Relaxed structures from a DFT study of these cases:
- Al (Fm-3m)
- pseudomorphic Al on bare TiN(111), ending in Ti

They can include metastable forms and reference structures, such as a clean host or a free molecule. Learned potentials proposed many of the starting structures, and made any amorphous part.

Whole layers (AlN3OTi4), relaxed in r2SCAN+rVV10 with the first 4 atoms held:
9
Lattice="2.5869 -1.4935 0 0 2.9871 0 0 0 30.2" pbc="T T F"
O 0 0 2
Ti 1.725 0 2.95
N 0.862 1.494 4.169
Ti 0 0 5.389
N 1.725 0 6.634
Ti 0.862 1.494 7.86
N 0 0 9.068
Ti 1.725 0 10.245
Al 0 0 12.49

Whole layers (AlN3OTi4, net moment 0.3 μB), relaxed in r2SCAN+rVV10 with the first 4 atoms held:
9
Lattice="2.5869 -1.4935 0 0 2.9871 0 0 0 30.2" pbc="T T F"
O 0 0 2
Ti 1.725 0 2.95
N 0.862 1.494 4.169
Ti 0 0 5.389
N 1.725 0 6.627
Ti 0.862 1.494 7.86
N 0 0 9.093
Ti 1.725 0 10.2
Al 1.725 0 12.89

Whole layers (AlN3OTi4), relaxed in r2SCAN+rVV10 with the first 4 atoms held:
9
Lattice="2.5869 -1.4935 0 0 2.9871 0 0 0 30.2" pbc="T T F"
O 0 0 2
Ti 1.725 0 2.95
N 0.862 1.494 4.169
Ti 0 0 5.389
N 1.725 0 6.634
Ti 0.862 1.494 7.857
N 0 0 9.074
Ti 1.725 0 10.236
Al 0.862 1.493 12.443

Whole layers (AlN3OTi4), relaxed in PBEsol with the first 4 atoms held:
9
Lattice="2.5869 -1.4935 0 0 2.9871 0 0 0 30.2" pbc="T T F"
O 0 0 2
Ti 1.725 0 2.95
N 0.862 1.494 4.169
Ti 0 0 5.389
N 1.725 0 6.622
Ti 0.862 1.494 7.837
N 0 0 9.051
Ti 1.725 0 10.185
Al 0.862 1.493 12.385

Whole layers (AlN3OTi4), relaxed in rev-vdW-DF2 with the first 4 atoms held:
9
Lattice="2.5869 -1.4935 0 0 2.9871 0 0 0 30.2" pbc="T T F"
O 0 0 2
Ti 1.725 0 2.95
N 0.862 1.494 4.169
Ti 0 0 5.389
N 1.725 0 6.638
Ti 0.862 1.494 7.865
N 0 0 9.089
Ti 1.725 0 10.242
Al 0.862 1.494 12.457

Whole layers (AlN3OTi4), relaxed in RPBE with the first 4 atoms held:
9
Lattice="2.5869 -1.4935 0 0 2.9871 0 0 0 30.2" pbc="T T F"
O 0 0 2
Ti 1.725 0 2.95
N 0.862 1.494 4.169
Ti 0 0 5.389
N 1.725 0 6.667
Ti 0.862 1.494 7.911
N 0 0 9.152
Ti 1.725 0 10.327
Al 0.862 1.493 12.586

Whole layers (Al2N3OTi4), relaxed in r2SCAN+rVV10 with the first 4 atoms held:
10
Lattice="2.5869 -1.4935 0 0 2.9871 0 0 0 30.2" pbc="T T F"
O 0 0 2
Ti 1.725 0 2.95
N 0.862 1.494 4.169
Ti 0 0 5.389
N 1.725 0 6.628
Ti 0.862 1.493 7.859
N 0 0 9.081
Ti 1.725 0 10.216
Al 0.862 1.494 12.458
Al 0 0 14.761

Whole layers (Al2N3OTi4), relaxed in r2SCAN+rVV10 with the first 4 atoms held:
10
Lattice="2.5869 -1.4935 0 0 2.9871 0 0 0 30.2" pbc="T T F"
O 0 0 2
Ti 1.725 0 2.95
N 0.862 1.494 4.169
Ti 0 0 5.389
N 1.725 0 6.63
Ti 0.862 1.493 7.857
N 0 0 9.078
Ti 1.725 0 10.227
Al 0.863 1.492 12.447
Al 1.725 -0.001 14.709

Whole layers (Al2N3OTi4), relaxed in r2SCAN+rVV10 with the first 4 atoms held:
10
Lattice="2.5869 -1.4935 0 0 2.9871 0 0 0 30.2" pbc="T T F"
O 0 0 2
Ti 1.725 0 2.95
N 0.862 1.494 4.169
Ti 0 0 5.389
N 1.725 0 6.63
Ti 0.863 1.493 7.864
N 0.001 2.986 9.071
Ti 1.725 -0.001 10.232
Al 2.586 -1.492 12.491
Al 1.722 0.004 14.744

Whole layers (Al2N3OTi4), relaxed in r2SCAN+rVV10 with the first 4 atoms held:
10
Lattice="2.5869 -1.4935 0 0 2.9871 0 0 0 30.2" pbc="T T F"
O 0 0 2
Ti 1.725 0 2.95
N 0.862 1.494 4.169
Ti 0 0 5.389
N 1.725 0 6.629
Ti 0.862 1.493 7.866
N 0 0 9.074
Ti 1.725 0 10.222
Al 0 0 12.503
Al 0.862 1.494 14.793

Whole layers (Al2N3OTi4), relaxed in PBEsol with the first 4 atoms held:
10
Lattice="2.5869 -1.4935 0 0 2.9871 0 0 0 30.2" pbc="T T F"
O 0 0 2
Ti 1.725 0 2.95
N 0.862 1.494 4.169
Ti 0 0 5.389
N 1.725 0 6.617
Ti 0.862 1.494 7.835
N 0 0 9.054
Ti 1.725 0 10.171
Al 0.863 1.493 12.387
Al 1.725 0 14.661

Whole layers (Al2N3OTi4), relaxed in rev-vdW-DF2 with the first 4 atoms held:
10
Lattice="2.5869 -1.4935 0 0 2.9871 0 0 0 30.2" pbc="T T F"
O 0 0 2
Ti 1.725 0 2.95
N 0.862 1.494 4.169
Ti 0 0 5.389
N 1.725 0 6.634
Ti 0.862 1.494 7.865
N 0 0 9.093
Ti 1.725 0 10.232
Al 0.862 1.493 12.456
Al 1.725 0 14.759

Whole layers (Al2N3OTi4), relaxed in RPBE with the first 4 atoms held:
10
Lattice="2.5869 -1.4935 0 0 2.9871 0 0 0 30.2" pbc="T T F"
O 0 0 2
Ti 1.725 0 2.95
N 0.862 1.494 4.169
Ti 0 0 5.389
N 1.725 0 6.664
Ti 0.862 1.494 7.912
N 0 0 9.157
Ti 1.725 0 10.321
Al 0.862 1.493 12.583
Al 1.725 0 14.902

Whole layers (Al3N3OTi4), relaxed in r2SCAN+rVV10 with the first 4 atoms held:
11
Lattice="2.5869 -1.4935 0 0 2.9871 0 0 0 30.2" pbc="T T F"
O 0 0 2
Ti 1.725 0 2.95
N 0.862 1.494 4.169
Ti 0 0 5.389
N 1.725 0 6.629
Ti 0.862 1.494 7.857
N 0 0 9.077
Ti 1.725 0 10.233
Al 0.862 1.493 12.429
Al 1.725 0 14.647
Al 0.862 1.493 16.915

Whole layers (Al3N3OTi4), relaxed in r2SCAN+rVV10 with the first 4 atoms held:
11
Lattice="2.5869 -1.4935 0 0 2.9871 0 0 0 30.2" pbc="T T F"
O 0 0 2
Ti 1.725 0 2.95
N 0.862 1.494 4.169
Ti 0 0 5.389
N 1.725 0 6.631
Ti 0.862 1.494 7.859
N 0 0 9.078
Ti 1.725 0 10.235
Al 0.862 1.494 12.425
Al 1.725 0 14.628
Al 0 0 16.875

Whole layers (Al3N3OTi4), relaxed in r2SCAN+rVV10 with the first 4 atoms held:
11
Lattice="2.5869 -1.4935 0 0 2.9871 0 0 0 30.2" pbc="T T F"
O 0 0 2
Ti 1.725 0 2.95
N 0.862 1.494 4.169
Ti 0 0 5.389
N 1.725 0 6.627
Ti 0.862 1.494 7.859
N 0 0 9.082
Ti 1.725 0 10.221
Al 0.862 1.494 12.446
Al 0 0.001 14.704
Al 0.862 1.494 16.973

Whole layers (Al3N3OTi4), relaxed in r2SCAN+rVV10 with the first 4 atoms held:
11
Lattice="2.5869 -1.4935 0 0 2.9871 0 0 0 30.2" pbc="T T F"
O 0 0 2
Ti 1.725 0 2.95
N 0.862 1.494 4.169
Ti 0 0 5.389
N 1.724 0.001 6.63
Ti 0.862 1.495 7.861
N 2.586 -1.492 9.082
Ti 1.723 0.002 10.226
Al 0.862 1.493 12.44
Al 0.002 2.984 14.681
Al 1.727 -0.004 16.931

Whole layers (Al3N3OTi4), relaxed in r2SCAN+rVV10 with the first 4 atoms held:
11
Lattice="2.5869 -1.4935 0 0 2.9871 0 0 0 30.2" pbc="T T F"
O 0 0 2
Ti 1.725 0 2.95
N 0.862 1.494 4.169
Ti 0 0 5.389
N 1.725 0 6.627
Ti 0.862 1.494 7.868
N 0 0 9.075
Ti 1.725 0 10.226
Al 0 0.001 12.492
Al 0.863 1.494 14.739
Al 0.001 0.001 17.006

Whole layers (Al3N3OTi4), relaxed in r2SCAN+rVV10 with the first 4 atoms held:
11
Lattice="2.5869 -1.4935 0 0 2.9871 0 0 0 30.2" pbc="T T F"
O 0 0 2
Ti 1.725 0 2.95
N 0.862 1.494 4.169
Ti 0 0 5.389
N 1.725 -0.001 6.629
Ti 0.863 1.492 7.87
N 0.001 2.985 9.075
Ti 1.726 -0.003 10.229
Al 0.002 2.984 12.484
Al 0.862 1.494 14.718
Al 1.723 0.002 16.968

Whole layers (Al3N3OTi4), relaxed in PBEsol with the first 4 atoms held:
11
Lattice="2.5869 -1.4935 0 0 2.9871 0 0 0 30.2" pbc="T T F"
O 0 0 2
Ti 1.725 0 2.95
N 0.862 1.494 4.169
Ti 0 0 5.389
N 1.725 0 6.617
Ti 0.862 1.494 7.838
N 0 0 9.059
Ti 1.724 0 10.172
Al 0.863 1.494 12.382
Al 0.001 0 14.631
Al 1.726 0 16.896

Whole layers (Al3N3OTi4), relaxed in rev-vdW-DF2 with the first 4 atoms held:
11
Lattice="2.5869 -1.4935 0 0 2.9871 0 0 0 30.2" pbc="T T F"
O 0 0 2
Ti 1.725 0 2.95
N 0.862 1.494 4.169
Ti 0 0 5.389
N 1.725 0 6.634
Ti 0.862 1.494 7.868
N 0 0 9.097
Ti 1.725 0 10.232
Al 0.863 1.494 12.449
Al 0 0 14.713
Al 1.725 0 17.007

Whole layers (Al3N3OTi4), relaxed in RPBE with the first 4 atoms held:
11
Lattice="2.5869 -1.4935 0 0 2.9871 0 0 0 30.2" pbc="T T F"
O 0 0 2
Ti 1.725 0 2.95
N 0.862 1.494 4.169
Ti 0 0 5.389
N 1.725 0 6.662
Ti 0.862 1.494 7.916
N 0 0 9.161
Ti 1.725 0 10.32
Al 0.862 1.493 12.573
Al 0 0 14.857
Al 1.725 0 17.163
